Relaxed structures from a DFT study of Al on Si's site in a stack of amorphous SiO2 between Ru(0001) electrodes with 1.1 more O per nm²

They can include metastable forms and reference structures, such as a clean host or a free molecule. Learned potentials proposed many of the starting structures, and made any amorphous part.

A periodic cell (AlO74Ru75Si35), relaxed in r2SCAN:
185
Lattice="9.7515 0 0 0.3751 9.7442 0 0.5397 -0.2174 29.5115" pbc="T T T"
Ru 9.485 0.545 0.041
Ru 7.608 2.571 0.009
Ru 3.118 3.881 0.001
Ru 5.742 4.501 0.024
Ru 1.276 5.807 0.035
Ru 3.812 6.392 0.005
Ru 6.498 7.062 0.04
Ru 4.613 8.973 0.04
Ru 7.241 9.661 0.049
Ru 9.126 7.741 0.051
Ru 1.982 8.419 0.094
Ru 3.856 0.816 2.048
Ru 6.48 1.472 2.035
Ru 1.985 2.769 2.031
Ru 4.608 3.405 2.04
Ru 1.229 0.179 2.093
Ru 9.118 2.108 2.071
Ru 7.234 4.062 2.063
Ru 9.859 4.702 2.072
Ru 2.741 5.35 2.098
Ru 5.369 6.007 2.06
Ru 7.977 6.659 2.076
Ru 0.825 7.285 2.119
Ru 3.504 7.944 2.107
Ru 6.126 8.603 2.091
Ru 8.747 9.255 2.09
Ru 9.497 0.613 4.22
Ru 2.387 1.262 4.213
Ru 5.006 1.898 4.204
Ru 7.622 2.546 4.219
Ru 0.503 3.198 4.228
Ru 3.127 3.841 4.219
Ru 5.75 4.497 4.22
Ru 8.38 5.145 4.22
Ru 1.25 5.783 4.225
Ru 3.886 6.442 4.225
Ru 6.5 7.089 4.239
Ru 9.126 7.743 4.242
Ru 1.999 8.394 4.221
Ru 4.631 9.054 4.22
Ru 7.246 9.703 4.229
Ru 1.258 0.165 6.357
Ru 3.883 0.819 6.368
Ru 6.502 1.47 6.394
Ru 9.131 2.121 6.368
Ru 2.003 2.768 6.366
Ru 4.634 3.412 6.378
Ru 7.251 4.066 6.369
Ru 9.871 4.714 6.378
Ru 2.758 5.364 6.388
Ru 5.374 6.009 6.378
Ru 8.007 6.639 6.366
Ru 0.905 7.312 6.353
Ru 3.504 7.969 6.371
Ru 6.124 8.613 6.373
Ru 8.764 9.275 6.356
Ru 6.912 -0.036 8.44
Ru 9.53 0.637 8.409
Ru 2.391 1.262 8.421
Ru 5.001 1.919 8.424
Ru 7.634 2.538 8.423
Ru 0.535 3.189 8.424
Ru 3.138 3.851 8.424
Ru 5.727 4.478 8.427
Ru 1.301 5.793 8.428
Ru 3.881 6.455 8.427
Ru 6.552 7.145 8.44
Ru 9.123 7.799 8.38
Ru 2.024 8.416 8.423
Ru 4.597 9.049 8.429
Ru 8.389 5.137 8.472
O 7.909 7.952 10.049
O 8.467 5.401 10.405
Si 8.267 6.804 11.221
O 9.686 7.183 11.943
O 6.905 6.728 12.078
O 5.316 8.76 12.673
O 4.342 6.293 12.852
O 1.824 5.542 12.984
Si 5.678 7.206 13.034
Si 0.713 6.715 13.34
O 2.459 0.063 13.509
Si 4.056 -0.071 13.712
O 4.036 3.845 13.661
Si 3.317 5.309 13.662
O 4.812 1.347 13.947
O 9.135 6.314 14.169
O 1.487 7.808 14.221
O 6.217 7.038 14.524
O 7.821 3.987 14.655
O 10.046 2.234 14.797
Si 4.299 2.662 14.77
O 4.201 8.722 15.045
Si 2.518 8.834 14.983
O 3.07 5.62 15.216
Si 8.492 5.393 15.301
O 2.877 2.374 15.434
Si 8.934 3.145 15.512
O 1.446 0.207 15.936
Si 1.465 1.807 15.875
O 5.313 2.969 16.006
O 9.681 4.548 16.018
Si 6.247 7.056 16.143
O 7.552 6.108 16.381
O 2.628 7.779 16.644
Si 3.307 6.282 16.652
O 6.604 8.505 16.736
O 8.415 2.365 16.845
O 4.931 6.397 16.822
O 1.142 2.471 17.332
Si 5.547 2.633 17.597
O 6.227 1.183 17.839
O 2.544 5.468 17.829
Si 6.069 9.404 17.985
O 4.498 9.523 17.994
Si 9.458 2.679 18.084
Al 3.083 8.619 18.238
O 6.471 3.746 18.31
O 4.121 2.752 18.359
O 9.044 4.153 18.657
O 1.862 9.593 18.893
Si 7.554 4.466 19.236
O 7.132 6.023 19.286
O 3.519 7.295 19.312
O 6.668 8.687 19.335
O 9.481 1.705 19.371
Si 2.683 5.941 19.41
Si 3.562 3.06 19.832
Si 1.12 1.009 19.889
O 2.23 2.193 20.095
O 3.314 4.632 20.123
Si 7.301 7.419 20.077
O 1.355 6.296 20.289
O 8.885 7.631 20.299
O 7.599 3.868 20.763
O 4.72 2.69 20.947
Si 9.935 6.838 21.234
O 0.86 0.375 21.353
O 6.646 7.207 21.568
O 9.286 5.532 21.97
Si 8.424 4.179 22.102
O 3.538 1.048 22.52
Si 4.605 2.263 22.475
O 10.253 7.868 22.46
O 9.36 2.946 22.642
Si 1.242 9.29 22.703
Si 6.627 7.86 23.026
O 5.937 1.634 23.148
O 7.693 9.115 23.08
O 7.322 4.362 23.282
O 5.169 8.499 23.307
O 2.629 8.73 23.334
O 4.124 3.5 23.435
Si 3.979 9.539 23.525
O 10.205 0.682 23.832
Si 6.904 0.656 23.98
Si 9.467 2.109 24.028
O 6.905 6.766 24.209
O 8.015 1.645 24.58
Si 7.056 5.202 24.613
Si 4.21 4.128 24.909
O 3.734 0.505 25.001
O 3.277 5.425 25.114
O 10.073 3.087 25.212
O 6.261 -0.108 25.261
O 5.711 4.582 25.298
O 8.235 4.981 25.711
O 3.623 3.013 25.988
Si 9.617 4.302 26.212
Si 3.8 1.455 26.278
O 0.955 5.52 26.263
Si 2.484 6.036 26.378
O 2.694 7.67 26.355
Si 5.96 -0.155 26.813
O 5.249 1.33 27.11
O 2.727 0.642 27.252
O 5.054 8.592 27.259
Si 3.344 8.687 27.463
O 7.671 9.244 27.593
O 9.449 3.726 27.757
O 3.079 5.479 27.819
Ru 2.852 1.02 29.505
Ru 5.491 1.698 29.471
Ru 0.967 2.998 29.498
Ru 8.909 4.896 29.493

A periodic cell (AlO74Ru75Si35), relaxed in r2SCAN:
185
Lattice="9.7515 0 0 0.3751 9.7442 0 0.5397 -0.2174 29.5115" pbc="T T T"
Ru 9.452 0.488 0.025
Ru 7.571 2.512 0.002
Ru 5.709 4.442 0.011
Ru 1.247 5.748 0.017
Ru 6.462 7.004 0.028
Ru 9.091 7.686 0.035
Ru 4.582 8.917 0.028
Ru 7.21 9.602 0.048
Ru 1.95 8.367 0.066
Ru 3.818 0.758 2.033
Ru 6.441 1.414 2.026
Ru 1.948 2.708 2.015
Ru 4.57 3.345 2.027
Ru 5.331 5.949 2.047
Ru 1.193 0.12 2.073
Ru 9.08 2.048 2.057
Ru 7.195 4.003 2.051
Ru 9.823 4.643 2.058
Ru 2.702 5.292 2.081
Ru 7.94 6.602 2.064
Ru 0.789 7.227 2.099
Ru 3.463 7.887 2.089
Ru 6.087 8.542 2.081
Ru 8.712 9.196 2.076
Ru 9.455 0.55 4.205
Ru 2.345 1.2 4.197
Ru 4.962 1.837 4.19
Ru 7.579 2.483 4.207
Ru 0.461 3.136 4.209
Ru 3.085 3.778 4.202
Ru 5.707 4.433 4.206
Ru 8.339 5.084 4.202
Ru 1.207 5.724 4.207
Ru 3.844 6.381 4.209
Ru 6.457 7.026 4.223
Ru 9.087 7.682 4.226
Ru 1.955 8.332 4.206
Ru 4.587 8.993 4.204
Ru 7.205 9.64 4.214
Ru 1.211 0.102 6.343
Ru 7.205 4.001 6.349
Ru 7.965 6.579 6.344
Ru 0.853 7.25 6.341
Ru 8.718 9.206 6.344
Ru 3.835 0.754 6.354
Ru 6.454 1.404 6.378
Ru 9.086 2.055 6.351
Ru 1.955 2.703 6.352
Ru 4.584 3.347 6.365
Ru 9.832 4.649 6.354
Ru 2.71 5.301 6.368
Ru 5.322 5.944 6.355
Ru 3.456 7.903 6.354
Ru 6.072 8.549 6.354
Ru 9.478 0.569 8.396
Ru 2.336 1.197 8.41
Ru 4.953 1.852 8.407
Ru 7.576 2.465 8.404
Ru 0.488 3.127 8.406
Ru 3.074 3.786 8.407
Ru 5.684 4.406 8.411
Ru 8.318 5.056 8.426
Ru 1.255 5.735 8.411
Ru 3.823 6.389 8.408
Ru 6.497 7.08 8.407
Ru 9.065 7.72 8.382
Ru 1.971 8.346 8.409
Ru 4.546 8.983 8.413
Ru 7.227 9.643 8.418
O 7.804 7.803 10.036
O 8.07 5.195 10.36
Si 8.087 6.607 11.172
O 9.567 6.823 11.803
O 6.847 6.677 12.181
O 5.481 8.9 12.544
O 2.678 0.539 12.818
O 4.321 6.483 12.998
O 1.851 5.609 13.076
Si 5.687 7.354 13.092
Si 0.733 6.798 13.16
O 1.522 8.194 13.324
Si 4.194 0.198 13.408
O 4.963 1.556 13.834
O 4.037 4.07 13.928
Si 3.307 5.526 13.859
Si 2.385 9.338 14.037
O 9.409 6.745 14.357
O 6.226 7.379 14.586
O 3.903 8.993 14.592
O 0.456 2.727 14.713
O 7.998 4.433 14.706
Si 4.392 2.753 14.82
O 1.183 0.345 15.194
O 2.94 6.026 15.338
O 3.008 2.205 15.413
Si 8.694 5.791 15.429
Si 9.073 3.516 15.543
Si 1.475 1.874 15.675
O 5.423 2.99 16.041
O 9.788 4.865 16.2
Si 6.258 7.225 16.199
O 7.721 6.554 16.435
O 8.521 2.53 16.721
O 5.089 6.256 16.744
Si 3.45 6.484 16.82
O 6.238 8.683 16.848
O 3.139 8.01 17.101
O 1.201 2.278 17.225
Si 5.659 2.692 17.638
O 6.368 1.26 17.892
Si 9.549 2.574 18.026
O 2.733 5.579 17.982
Si 6.186 9.521 18.24
O 6.595 3.801 18.335
O 4.209 2.782 18.352
O 9.207 4.023 18.701
Al 3.424 8.596 18.72
O 4.36 -0.049 18.835
O 1.995 9.389 19.199
O 9.553 1.532 19.256
Si 7.732 4.437 19.265
O 7.397 6.012 19.288
O 7.121 8.711 19.295
Si 2.91 5.909 19.595
O 3.861 7.185 19.69
Si 3.635 2.962 19.844
Si 1.157 0.926 19.97
O 2.267 2.132 20.067
Si 7.579 7.404 20.082
O 3.412 4.511 20.224
O 9.148 7.567 20.356
O 1.598 6.268 20.504
O 7.743 3.851 20.793
O 4.818 2.56 20.925
Si 10.121 6.79 21.369
O 0.783 0.464 21.483
O 6.831 7.218 21.532
O 9.425 5.486 22.07
Si 8.532 4.15 22.157
Si 4.674 2.24 22.474
O 3.569 1.065 22.557
O 10.31 7.856 22.595
O 9.432 2.899 22.708
Si 1.282 9.296 22.785
Si 6.726 7.862 22.988
O 7.781 9.124 23.093
O 5.982 1.616 23.198
O 5.258 8.504 23.222
O 7.387 4.34 23.294
O 2.707 8.717 23.304
O 4.199 3.516 23.386
Si 4.057 9.516 23.501
Si 6.962 0.636 24.012
O 0.538 0.65 23.97
Si 9.527 2.074 24.099
O 6.957 6.762 24.179
O 8.064 1.621 24.633
Si 7.091 5.203 24.603
Si 4.248 4.11 24.875
O 3.806 0.422 25.006
O 3.273 5.374 25.101
O 6.311 -0.16 25.269
O 10.114 3.078 25.265
O 5.733 4.604 25.28
O 8.251 4.981 25.723
O 3.684 2.961 25.932
Si 9.627 4.3 26.23
Si 3.838 1.408 26.255
O 0.962 5.516 26.285
O 2.718 7.632 26.338
Si 2.501 6.001 26.368
Si 6.352 9.531 26.813
O 5.275 1.277 27.115
O 2.745 0.612 27.225
O 5.063 8.545 27.258
Si 3.351 8.658 27.445
O 7.681 9.164 27.599
O 9.437 3.71 27.765
O 3.09 5.433 27.809
Ru 2.82 0.968 29.486
Ru 5.46 1.639 29.457
Ru 0.932 2.945 29.484
Ru 3.62 3.606 29.497
Ru 8.871 4.84 29.487
Ru 4.318 6.121 29.505

A periodic cell (O74Ru75Si36, net moment 1.4 μB), relaxed in HSE06:
185
Lattice="9.7515 0 0 0.3751 9.7442 0 0.5397 -0.2174 29.5115" pbc="T T T"
Ru 2.274 1.181 0.023
Ru 4.917 1.854 0
Ru 0.385 3.18 0.029
Ru 8.331 5.031 0.03
Ru 3.741 6.333 0.044
Ru 9.456 0.491 0.066
Ru 7.565 2.522 0.059
Ru 3.077 3.831 0.05
Ru 5.698 4.443 0.06
Ru 1.255 5.739 0.07
Ru 6.473 7.022 0.071
Ru 9.064 7.696 0.073
Ru 1.958 8.36 0.131
Ru 4.576 8.917 0.067
Ru 7.201 9.602 0.09
Ru 6.436 1.416 2.046
Ru 1.936 2.711 2.039
Ru 1.181 0.124 2.108
Ru 3.814 0.75 2.055
Ru 9.074 2.044 2.083
Ru 4.566 3.35 2.051
Ru 7.179 4.008 2.076
Ru 9.811 4.648 2.078
Ru 2.693 5.294 2.104
Ru 5.321 5.948 2.067
Ru 7.938 6.597 2.083
Ru 0.776 7.228 2.125
Ru 3.465 7.889 2.118
Ru 6.078 8.546 2.098
Ru 8.706 9.196 2.091
Ru 9.444 0.556 4.202
Ru 2.342 1.207 4.192
Ru 4.956 1.842 4.185
Ru 7.574 2.484 4.208
Ru 0.452 3.137 4.208
Ru 3.076 3.783 4.2
Ru 5.696 4.44 4.205
Ru 8.329 5.087 4.21
Ru 1.196 5.731 4.208
Ru 3.84 6.377 4.205
Ru 6.448 7.031 4.215
Ru 9.087 7.678 4.221
Ru 1.943 8.326 4.202
Ru 4.586 8.997 4.197
Ru 7.196 9.647 4.209
Ru 1.201 0.104 6.303
Ru 3.831 0.75 6.309
Ru 9.078 2.06 6.314
Ru 1.937 2.708 6.31
Ru 4.577 3.352 6.33
Ru 7.197 3.999 6.32
Ru 9.813 4.648 6.335
Ru 2.702 5.305 6.339
Ru 5.318 5.951 6.332
Ru 7.959 6.581 6.31
Ru 0.841 7.258 6.316
Ru 3.449 7.911 6.313
Ru 6.055 8.557 6.307
Ru 8.716 9.21 6.309
Ru 6.44 1.416 6.353
Ru 9.48 0.549 8.339
Ru 2.332 1.2 8.341
Ru 3.056 3.801 8.344
Ru 3.8 6.369 8.349
Ru 6.52 7.092 8.343
Ru 9.03 7.724 8.324
Ru 7.225 9.637 8.345
Ru 4.95 1.862 8.351
Ru 7.571 2.473 8.362
Ru 0.496 3.144 8.354
Ru 5.659 4.413 8.364
Ru 8.307 5.061 8.393
Ru 1.254 5.719 8.352
Ru 1.973 8.357 8.355
Ru 4.534 8.986 8.356
O 7.801 7.804 10.004
O 8.105 5.187 10.355
Si 8.086 6.607 11.102
O 9.535 6.85 11.831
O 6.858 6.703 12.161
O 5.496 8.939 12.606
O 2.678 0.566 12.842
O 4.322 6.526 12.992
O 1.845 5.649 13.122
Si 0.704 6.826 13.148
Si 5.71 7.369 13.053
O 1.496 8.22 13.35
Si 4.186 0.224 13.438
O 4.934 1.59 13.892
Si 3.309 5.594 13.854
O 4.034 4.143 14.008
Si 2.366 9.365 14.028
O 9.426 6.743 14.395
O 6.213 7.343 14.576
O 3.873 9.028 14.626
O 0.381 2.721 14.72
O 7.951 4.444 14.749
Si 4.357 2.792 14.849
O 1.171 0.363 15.205
O 2.975 6.153 15.344
O 2.956 2.268 15.418
Si 8.688 5.793 15.436
Si 9.016 3.511 15.564
Si 1.433 1.898 15.658
O 5.359 3.002 16.109
O 9.749 4.844 16.228
Si 6.291 7.263 16.169
O 7.725 6.571 16.45
O 8.481 2.52 16.752
O 5.089 6.392 16.825
Si 3.462 6.545 16.818
O 6.302 8.746 16.784
O 1.172 2.297 17.216
O 3.11 8.082 17.202
Si 5.62 2.721 17.694
O 6.304 1.276 17.974
Si 9.533 2.576 18.03
O 2.716 5.675 17.979
Si 6.214 9.503 18.2
O 4.192 2.806 18.447
O 6.575 3.817 18.375
O 9.183 4.001 18.737
Si 3.408 8.646 18.692
O 4.697 9.588 18.727
O 2.158 9.524 19.135
O 9.595 1.505 19.244
Si 7.718 4.431 19.317
O 7.391 6.008 19.35
O 7.052 8.677 19.294
Si 2.821 5.982 19.589
O 3.702 7.356 19.654
Si 3.637 3.063 19.934
Si 1.202 1.002 19.999
O 2.252 2.239 20.123
Si 7.54 7.406 20.14
O 3.43 4.641 20.218
O 9.105 7.619 20.392
O 1.535 6.332 20.487
O 7.727 3.839 20.827
O 4.775 2.66 21.024
O 0.852 0.385 21.432
Si 10.067 6.825 21.407
O 6.776 7.265 21.568
O 9.394 5.5 22.049
Si 8.503 4.161 22.201
O 3.578 1.053 22.562
Si 4.652 2.259 22.573
O 10.301 7.88 22.613
O 9.413 2.92 22.725
Si 1.289 9.312 22.815
Si 6.686 7.882 23.056
O 7.744 9.134 23.141
O 5.975 1.623 23.235
O 7.363 4.376 23.314
O 5.218 8.511 23.266
O 2.697 8.739 23.344
O 4.158 3.511 23.477
Si 4.042 9.546 23.578
O 0.522 0.699 23.924
Si 6.934 0.64 24.086
Si 9.507 2.112 24.138
O 6.927 6.762 24.203
O 8.058 1.625 24.654
Si 7.077 5.21 24.656
O 3.786 0.499 25.034
Si 4.225 4.121 24.974
O 3.285 5.403 25.16
O 6.277 -0.147 25.324
O 10.097 3.112 25.275
O 5.732 4.593 25.315
O 8.258 5 25.728
O 3.669 2.974 26.012
Si 3.828 1.42 26.347
Si 9.637 4.338 26.276
O 0.959 5.558 26.251
Si 2.492 6.043 26.426
O 2.724 7.667 26.366
Si 6.344 9.542 26.897
O 5.275 1.296 27.157
O 2.735 0.613 27.276
O 5.05 8.567 27.308
Si 3.332 8.656 27.534
O 7.689 9.176 27.628
O 9.459 3.755 27.785
O 3.056 5.463 27.848

A periodic cell (AlO74Ru75Si35, net moment 2.2 μB), relaxed in HSE06:
185
Lattice="9.7515 0 0 0.3751 9.7442 0 0.5397 -0.2174 29.5115" pbc="T T T"
Ru 2.284 1.18 0.007
Ru 7.585 2.543 0.034
Ru 0.384 3.191 0.014
Ru 3.076 3.854 0.026
Ru 5.704 4.449 0.041
Ru 8.338 5.039 0.018
Ru 3.747 6.348 0.038
Ru 9.461 0.496 0.05
Ru 1.264 5.746 0.06
Ru 6.481 7.039 0.056
Ru 9.074 7.71 0.061
Ru 1.965 8.371 0.12
Ru 4.578 8.923 0.063
Ru 7.205 9.608 0.086
Ru 3.823 0.763 2.039
Ru 6.442 1.43 2.027
Ru 1.946 2.719 2.019
Ru 4.575 3.357 2.031
Ru 1.19 0.134 2.095
Ru 9.083 2.055 2.067
Ru 7.186 4.019 2.061
Ru 9.818 4.659 2.066
Ru 2.699 5.304 2.091
Ru 5.333 5.958 2.051
Ru 7.946 6.607 2.073
Ru 0.786 7.237 2.111
Ru 3.469 7.899 2.109
Ru 6.087 8.555 2.089
Ru 8.714 9.21 2.079
Ru 9.453 0.569 4.187
Ru 2.352 1.216 4.178
Ru 4.964 1.853 4.166
Ru 7.583 2.492 4.192
Ru 0.462 3.145 4.191
Ru 3.086 3.791 4.18
Ru 5.701 4.45 4.189
Ru 8.336 5.097 4.195
Ru 1.205 5.742 4.196
Ru 3.851 6.386 4.192
Ru 6.456 7.04 4.201
Ru 9.098 7.688 4.206
Ru 1.95 8.338 4.191
Ru 4.594 9.01 4.182
Ru 7.204 9.659 4.196
Ru 1.208 0.114 6.299
Ru 3.843 0.759 6.302
Ru 6.447 1.422 6.341
Ru 9.089 2.069 6.303
Ru 1.95 2.722 6.299
Ru 4.584 3.361 6.319
Ru 7.203 4.009 6.305
Ru 9.826 4.655 6.32
Ru 2.708 5.309 6.327
Ru 5.326 5.959 6.317
Ru 7.969 6.59 6.294
Ru 0.85 7.265 6.302
Ru 3.462 7.922 6.31
Ru 6.065 8.566 6.298
Ru 8.727 9.221 6.297
Ru 9.484 0.563 8.325
Ru 2.333 1.203 8.328
Ru 4.959 1.873 8.339
Ru 7.578 2.481 8.345
Ru 0.508 3.153 8.341
Ru 3.067 3.813 8.329
Ru 1.261 5.727 8.343
Ru 3.795 6.39 8.331
Ru 6.538 7.102 8.329
Ru 9.037 7.731 8.307
Ru 1.996 8.364 8.337
Ru 4.545 8.997 8.345
Ru 7.24 9.639 8.336
Ru 5.673 4.417 8.352
Ru 8.313 5.072 8.375
O 7.812 7.801 9.966
O 8.081 5.206 10.295
Si 8.09 6.612 11.113
O 9.56 6.815 11.773
O 6.846 6.698 12.119
O 5.471 8.9 12.535
O 2.674 0.534 12.797
O 4.341 6.463 12.98
O 1.866 5.619 13.055
Si 0.729 6.792 13.126
Si 5.696 7.351 13.059
O 1.498 8.198 13.287
Si 4.181 0.191 13.401
O 4.947 1.545 13.846
Si 3.316 5.523 13.847
O 4.034 4.062 13.932
Si 2.366 9.334 14.004
O 9.417 6.712 14.329
O 6.243 7.37 14.55
O 3.876 8.98 14.567
O 0.423 2.711 14.706
O 7.986 4.421 14.709
Si 4.374 2.743 14.828
O 1.164 0.337 15.161
O 2.953 6.025 15.324
O 2.978 2.2 15.392
Si 8.696 5.778 15.411
Si 9.053 3.502 15.547
Si 1.449 1.86 15.655
O 5.384 2.973 16.067
O 9.774 4.849 16.194
Si 6.272 7.233 16.163
O 7.73 6.56 16.406
O 8.509 2.517 16.725
O 5.098 6.28 16.719
Si 3.458 6.48 16.808
O 6.258 8.693 16.803
O 3.12 7.994 17.104
O 1.182 2.256 17.207
Si 5.651 2.671 17.66
O 6.37 1.243 17.892
Si 9.542 2.556 18.023
O 2.763 5.561 17.97
Si 6.197 9.497 18.214
O 4.219 2.752 18.4
O 6.591 3.774 18.363
O 9.197 4 18.701
Al 3.42 8.581 18.716
O 4.374 -0.089 18.808
O 2.012 9.397 19.209
O 9.565 1.523 19.258
Si 7.733 4.41 19.287
O 7.392 5.981 19.329
O 7.128 8.672 19.258
Si 2.905 5.896 19.584
O 3.842 7.175 19.693
Si 3.635 2.957 19.881
Si 1.164 0.924 19.983
O 2.265 2.132 20.093
Si 7.568 7.39 20.091
O 3.411 4.509 20.23
O 9.132 7.557 20.376
O 1.576 6.246 20.469
O 7.769 3.828 20.816
O 4.795 2.558 20.984
Si 10.126 6.78 21.363
O 0.799 0.458 21.496
O 6.806 7.257 21.54
O 9.439 5.481 22.079
Si 8.55 4.146 22.179
Si 4.662 2.238 22.533
O 3.556 1.071 22.636
O 10.339 7.848 22.58
O 9.446 2.905 22.75
Si 1.288 9.294 22.799
Si 6.711 7.865 23.011
O 7.767 9.118 23.144
O 5.966 1.603 23.251
O 7.405 4.344 23.312
O 5.25 8.507 23.275
O 4.202 3.519 23.439
O 2.701 8.723 23.358
Si 4.05 9.516 23.568
O 0.519 0.641 23.979
Si 6.95 0.627 24.063
Si 9.521 2.067 24.132
O 6.952 6.754 24.185
Si 7.106 5.203 24.621
O 8.059 1.616 24.659
Si 4.269 4.102 24.929
O 3.806 0.404 25.081
O 3.298 5.361 25.174
O 6.313 -0.154 25.336
O 10.1 3.058 25.312
O 5.757 4.599 25.308
O 8.268 4.99 25.74
O 3.724 2.945 25.983
Si 3.855 1.395 26.323
Si 9.628 4.293 26.267
O 0.978 5.494 26.326
Si 2.509 5.992 26.426
O 2.725 7.62 26.394
Si 6.357 9.515 26.88
O 5.287 1.264 27.192
O 2.758 0.612 27.298
O 5.059 8.545 27.336
Si 3.343 8.648 27.506
O 7.676 9.104 27.655
O 9.425 3.719 27.809
O 3.09 5.43 27.873
Ru 5.458 1.636 29.486

A periodic cell (AlO74Ru75Si35, net moment 2 μB), relaxed in HSE06:
185
Lattice="9.7515 0 0 0.3751 9.7442 0 0.5397 -0.2174 29.5115" pbc="T T T"
Ru 2.285 1.183 0.006
Ru 7.585 2.546 0.035
Ru 0.384 3.193 0.014
Ru 3.079 3.856 0.024
Ru 5.705 4.453 0.041
Ru 8.338 5.042 0.018
Ru 3.747 6.349 0.038
Ru 9.462 0.5 0.051
Ru 1.264 5.75 0.06
Ru 6.482 7.042 0.057
Ru 9.075 7.711 0.061
Ru 1.967 8.374 0.121
Ru 4.579 8.926 0.062
Ru 7.206 9.612 0.086
Ru 3.824 0.766 2.039
Ru 6.443 1.433 2.027
Ru 1.947 2.723 2.02
Ru 4.575 3.36 2.03
Ru 1.191 0.137 2.095
Ru 9.084 2.057 2.067
Ru 7.187 4.023 2.061
Ru 9.819 4.662 2.065
Ru 2.701 5.307 2.092
Ru 5.332 5.961 2.051
Ru 7.947 6.611 2.074
Ru 0.787 7.241 2.111
Ru 3.47 7.902 2.109
Ru 6.089 8.559 2.09
Ru 8.714 9.213 2.079
Ru 9.453 0.571 4.187
Ru 2.352 1.221 4.178
Ru 4.964 1.858 4.167
Ru 7.584 2.496 4.192
Ru 0.463 3.149 4.192
Ru 3.088 3.794 4.179
Ru 5.702 4.453 4.19
Ru 8.338 5.1 4.194
Ru 1.205 5.745 4.196
Ru 3.852 6.391 4.192
Ru 6.457 7.044 4.201
Ru 9.098 7.692 4.207
Ru 1.952 8.341 4.19
Ru 4.595 9.012 4.183
Ru 7.205 9.662 4.196
Ru 1.209 0.116 6.298
Ru 3.845 0.762 6.302
Ru 6.448 1.426 6.342
Ru 9.089 2.072 6.305
Ru 1.952 2.725 6.301
Ru 4.584 3.364 6.321
Ru 7.204 4.013 6.305
Ru 9.827 4.66 6.32
Ru 2.709 5.312 6.327
Ru 5.328 5.963 6.317
Ru 7.97 6.594 6.294
Ru 0.852 7.269 6.301
Ru 3.461 7.926 6.31
Ru 6.065 8.569 6.299
Ru 8.728 9.224 6.297
Ru 9.487 0.567 8.326
Ru 2.334 1.208 8.328
Ru 4.962 1.876 8.339
Ru 7.578 2.485 8.345
Ru 0.508 3.154 8.341
Ru 3.067 3.818 8.33
Ru 1.262 5.733 8.342
Ru 3.798 6.389 8.332
Ru 6.538 7.105 8.329
Ru 9.036 7.733 8.309
Ru 1.994 8.368 8.339
Ru 4.545 9 8.346
Ru 7.24 9.644 8.337
Ru 5.675 4.422 8.352
Ru 8.314 5.074 8.372
O 7.813 7.803 9.967
O 8.079 5.206 10.292
Si 8.088 6.611 11.112
O 9.557 6.813 11.774
O 6.842 6.696 12.116
O 5.466 8.898 12.534
O 2.669 0.532 12.801
O 4.339 6.46 12.984
O 1.863 5.616 13.053
Si 0.727 6.788 13.128
Si 5.693 7.349 13.059
O 1.496 8.194 13.293
Si 4.178 0.189 13.402
O 4.944 1.542 13.845
Si 3.313 5.52 13.848
O 4.03 4.059 13.934
Si 2.364 9.331 14.009
O 9.414 6.707 14.329
O 6.244 7.372 14.548
O 3.875 8.977 14.569
O 0.426 2.707 14.707
O 7.986 4.414 14.708
Si 4.373 2.74 14.829
O 1.164 0.333 15.167
O 2.946 6.021 15.324
O 2.98 2.195 15.397
Si 8.693 5.773 15.411
Si 9.054 3.497 15.547
Si 1.45 1.857 15.659
O 5.386 2.97 16.066
O 9.772 4.845 16.194
Si 6.268 7.229 16.161
O 7.725 6.553 16.405
O 8.509 2.513 16.725
O 5.093 6.275 16.713
Si 3.454 6.478 16.806
O 6.255 8.687 16.807
O 3.119 7.992 17.103
O 1.182 2.254 17.209
Si 5.651 2.668 17.659
O 6.368 1.239 17.891
Si 9.541 2.553 18.024
O 2.759 5.56 17.97
Si 6.195 9.494 18.215
O 4.219 2.75 18.397
O 6.591 3.77 18.363
O 9.196 3.997 18.702
Al 3.419 8.578 18.715
O 4.372 -0.091 18.81
O 2.008 9.39 19.21
O 9.563 1.518 19.258
Si 7.732 4.407 19.287
O 7.39 5.979 19.327
O 7.126 8.67 19.259
Si 2.904 5.894 19.583
O 3.844 7.171 19.69
Si 3.634 2.953 19.878
Si 1.164 0.92 19.981
O 2.264 2.128 20.088
Si 7.567 7.387 20.091
O 3.408 4.505 20.228
O 9.132 7.552 20.373
O 1.578 6.246 20.471
O 7.768 3.826 20.815
O 4.793 2.555 20.982
Si 10.126 6.778 21.363
O 0.799 0.459 21.496
O 6.807 7.253 21.54
O 9.439 5.479 22.078
Si 8.549 4.145 22.178
Si 4.661 2.237 22.531
O 3.554 1.07 22.635
O 10.336 7.848 22.579
O 9.444 2.903 22.75
Si 1.287 9.293 22.798
Si 6.71 7.864 23.009
O 7.766 9.117 23.142
O 5.964 1.603 23.251
O 7.404 4.345 23.31
O 5.248 8.506 23.271
O 4.201 3.519 23.436
O 2.7 8.721 23.356
Si 4.049 9.515 23.566
O 0.518 0.64 23.979
Si 6.948 0.626 24.061
Si 9.52 2.066 24.131
O 6.95 6.754 24.186
Si 7.105 5.202 24.62
O 8.057 1.615 24.657
Si 4.268 4.102 24.926
O 3.804 0.401 25.079
O 3.298 5.362 25.173
O 6.311 -0.156 25.333
O 10.099 3.057 25.312
O 5.757 4.597 25.306
O 8.268 4.99 25.738
O 3.721 2.944 25.98
Si 3.854 1.395 26.32
Si 9.628 4.293 26.266
O 0.978 5.494 26.323
Si 2.51 5.991 26.426
O 2.727 7.62 26.396
Si 6.358 9.519 26.878
O 5.286 1.266 27.188
O 2.758 0.612 27.297
O 5.061 8.547 27.335
Si 3.345 8.65 27.506
O 7.678 9.114 27.653
O 9.426 3.721 27.808
O 3.09 5.428 27.872
Ru 5.458 1.639 29.487
